Relaxed surfaces of EuZn2Ba2 (I4/mmm)

Miller indices refer to the conventional cell with roughly a = 4.0 Å, c = 22.7 Å. A slab's termination, or an adsorbate's site, needn't be the most stable one. Unless it was free, the lattice is the bulk crystal's, which may come from another functional.

A (001) slab with N added as an adsorbate (Ba8Eu4NZn8, net moment 0.4 μB), relaxed in RPBE with the first 12 atoms held:
21
Lattice="5.6407 5.6354 0 -5.6407 5.6354 0 0 0 23.3664" pbc="T T F"
Ba 0 0 6.597
Ba -2.82 2.818 6.597
Ba 2.82 2.818 6.597
Ba 0 5.635 6.597
Zn 0 2.818 8.629
Zn -2.82 5.635 8.629
Zn 2.82 5.635 8.629
Zn 0 8.453 8.629
Eu 0 0 10.433
Eu -2.82 2.818 10.433
Eu 2.82 2.818 10.433
Eu 0 5.635 10.433
Zn -0.001 2.816 12.226
Zn -2.819 5.636 12.2
Zn 2.822 5.636 12.226
Zn 0.001 8.454 12.226
N 2.821 5.634 14.291
Ba 2.822 3.006 14.389
Ba 0.189 5.633 14.386
Ba 5.452 5.636 14.391
Ba 2.82 8.262 14.392
